Relaxed structures: Rh(111) on SrMoO4(112) (scheelite structure)

The metal film is strained to fit the substrate, and the learned potential PET-MAD placed it. DFT then relaxed the substrate's upper half and the film's two nearest planes, with the rest of the film rigid.

The substrate's slab alone (12 Mo, 48 O and 12 Sr atoms), relaxed in r2SCAN+rVV10:
72
Lattice="0 7.0613 0 -15.2301 0 0 0 0 28.7124" pbc="T T F"
O -9.287 6.29 5.5
O -1.672 6.29 5.5
O -8.986 2.441 6.338
O -1.371 2.441 6.338
O -14.765 4.608 6.569
O -7.15 4.608 6.569
O -13.71 1.98 6.823
O -6.095 1.98 6.823
Sr -11.322 2.868 7.239
Sr -3.707 2.868 7.239
Mo -15.159 3.004 7.159
Mo -7.544 3.004 7.159
Mo -9.571 6.493 7.163
Mo -1.956 6.493 7.163
O -11.066 0.44 7.301
O -3.451 0.44 7.301
Sr -13.449 6.58 7.258
Sr -5.834 6.58 7.258
O -10.024 4.9 7.852
O -2.409 4.9 7.852
O -8.104 0.089 7.988
O -0.489 0.089 7.988
O -12.916 4.401 8.649
O -5.301 4.401 8.649
O -7.912 3.024 8.914
O -0.297 3.024 8.914
O -12.864 0.282 9.538
O -5.249 0.282 9.538
O -11.057 2.499 9.691
O -3.442 2.499 9.691
O -9.989 6.943 10.152
O -2.374 6.943 10.152
Mo -11.423 0.902 10.372
Sr -7.615 0.902 10.372
Mo -3.808 0.902 10.372
Sr 0 0.902 10.372
Mo -13.326 4.433 10.372
Sr -9.519 4.433 10.372
Mo -5.711 4.433 10.372
Sr -1.904 4.433 10.372
O -14.746 5.461 10.598
O -7.131 5.461 10.598
O -13.69 2.84 11.068
O -6.075 2.84 11.068
O -11.883 5.052 11.204
O -4.268 5.052 11.204
O -9.222 2.312 11.831
O -1.607 2.312 11.831
O -11.832 0.934 12.095
O -4.216 0.934 12.095
O -9.023 5.247 12.756
O -1.408 5.247 12.756
O -14.722 0.436 12.896
O -7.106 0.436 12.896
Sr -13.424 2.469 13.512
Sr -5.809 2.469 13.512
O -13.678 4.898 13.454
O -6.063 4.898 13.454
Sr -11.295 5.816 13.484
Sr -3.68 5.816 13.484
Mo -9.588 2.331 13.586
Mo -1.973 2.331 13.586
Mo -15.174 5.904 13.585
Mo -7.559 5.904 13.585
O -11.036 3.356 13.923
O -3.421 3.356 13.923
O -9.982 0.728 14.176
O -2.367 0.728 14.176
O -8.147 2.893 14.406
O -0.532 2.893 14.406
O -7.85 6.108 15.246
O -0.235 6.108 15.246

The strained film alone (68 Rh atoms), relaxed in r2SCAN+rVV10:
68
Lattice="0 7.0613 0 -15.2301 0 0 0 0 28.7124" pbc="T T F"
Rh -12.803 0.095 17.565
Rh -0.261 0.511 17.565
Rh -2.949 0.926 17.565
Rh -5.636 1.341 17.565
Rh -8.324 1.757 17.565
Rh -11.012 2.172 17.565
Rh -13.699 2.587 17.565
Rh -1.157 3.003 17.565
Rh -3.845 3.418 17.565
Rh -6.532 3.834 17.565
Rh -9.22 4.249 17.565
Rh -11.908 4.664 17.565
Rh -14.595 5.08 17.565
Rh -2.053 5.495 17.565
Rh -4.74 5.91 17.565
Rh -7.428 6.326 17.565
Rh -10.116 6.741 17.565
Rh -4.419 0.375 19.71
Rh -7.107 0.79 19.71
Rh -9.795 1.206 19.71
Rh -12.482 1.621 19.71
Rh -15.17 2.037 19.71
Rh -2.627 2.452 19.71
Rh -5.315 2.867 19.71
Rh -8.003 3.283 19.71
Rh -10.691 3.698 19.71
Rh -13.378 4.113 19.71
Rh -0.836 4.529 19.71
Rh -3.523 4.944 19.71
Rh -6.211 5.359 19.71
Rh -8.899 5.775 19.71
Rh -11.586 6.19 19.71
Rh -14.274 6.606 19.71
Rh -1.732 7.021 19.71
Rh -8.575 0.239 21.857
Rh -11.262 0.655 21.857
Rh -13.95 1.07 21.857
Rh -1.407 1.485 21.857
Rh -4.095 1.901 21.857
Rh -6.783 2.316 21.857
Rh -9.47 2.731 21.857
Rh -12.158 3.147 21.857
Rh -14.846 3.562 21.857
Rh -2.303 3.978 21.857
Rh -4.991 4.393 21.857
Rh -7.679 4.808 21.857
Rh -10.366 5.224 21.857
Rh -13.054 5.639 21.857
Rh -0.511 6.054 21.857
Rh -3.199 6.47 21.857
Rh -5.887 6.885 21.857
Rh -12.755 0.101 24.044
Rh -0.213 0.516 24.044
Rh -2.901 0.932 24.044
Rh -5.588 1.347 24.044
Rh -8.276 1.762 24.044
Rh -10.964 2.178 24.044
Rh -13.651 2.593 24.044
Rh -1.109 3.008 24.044
Rh -3.796 3.424 24.044
Rh -6.484 3.839 24.044
Rh -9.172 4.254 24.044
Rh -11.86 4.67 24.044
Rh -14.547 5.085 24.044
Rh -2.005 5.501 24.044
Rh -4.692 5.916 24.044
Rh -7.38 6.331 24.044
Rh -10.068 6.747 24.044
